Relaxed surfaces of Hg2TiAg2F18 (P-3)

Miller indices refer to the conventional cell with roughly a = 5.1 Å, c = 14.2 Å. A slab's termination, or an adsorbate's site, needn't be the most stable one. Unless it was free, the lattice is the bulk crystal's, which may come from another functional.

A (0001) slab (2 Ag, 18 F, 2 Hg and 1 Ti atoms), relaxed in r2SCAN+rVV10:
23
Lattice="5.0435 0 0 -2.5217 4.3678 0 0 0 26.6806" pbc="T T F"
F 0.889 1.658 7.367
F -1.53 2.769 7.367
F 0.641 4.308 7.367
Ag 0 2.912 8.416
F -0.628 1.495 9.581
F 1.541 3.076 9.581
F -0.913 4.164 9.581
Hg 2.522 1.456 10.836
F 0.724 1.338 12.25
F -1.725 3.071 12.25
F 1.001 4.326 12.25
Ti 0 0 13.34
F 1.521 0.042 14.431
F 4.247 1.296 14.431
F 1.797 3.03 14.431
Hg 0 2.912 15.845
F 3.435 0.203 17.1
F 0.98 1.291 17.1
F 3.15 2.873 17.1
Ag 2.522 1.456 18.264
F 1.88 0.06 19.314
F 4.052 1.599 19.314
F 1.633 2.71 19.314

A (0001) slab (4 Ag, 36 F, 4 Hg and 2 Ti atoms), relaxed in r2SCAN+rVV10 with the first 24 atoms held:
46
Lattice="5.0435 0 0 -2.5217 4.3678 0 0 0 41.0067" pbc="T T F"
Ti 0 0 13.34
F 1.52 0.049 14.431
F 4.241 1.292 14.431
F 1.804 3.027 14.431
Hg 0 2.912 15.833
F 3.412 0.184 17.116
F 0.975 1.321 17.116
F 3.179 2.863 17.116
Ag 2.522 1.456 18.281
F 1.828 0.083 19.331
F 4.058 1.541 19.331
F 1.68 2.744 19.331
F 0.842 1.624 21.676
F -1.536 2.826 21.676
F 0.694 4.285 21.676
Ag 0 2.912 22.726
F -0.657 1.505 23.89
F 1.547 3.046 23.89
F -0.89 4.184 23.89
Hg 2.522 1.456 25.174
F 0.718 1.341 26.576
F -1.719 3.076 26.576
F 1.002 4.319 26.576
Ti 0 0 27.666
F 0.89 1.659 7.369
F -1.529 2.768 7.369
F 0.64 4.309 7.369
Ag 0 2.912 8.419
F -0.627 1.494 9.584
F 1.542 3.078 9.584
F -0.915 4.164 9.584
Hg 2.522 1.456 10.839
F 0.724 1.338 12.25
F -1.725 3.072 12.25
F 1.001 4.326 12.25
F 1.521 0.042 28.757
F 4.247 1.296 28.757
F 1.797 3.03 28.757
Hg 0 2.912 30.168
F 3.436 0.204 31.423
F 0.98 1.29 31.423
F 3.149 2.874 31.423
Ag 2.522 1.456 32.588
F 1.882 0.059 33.638
F 4.051 1.6 33.638
F 1.632 2.708 33.638
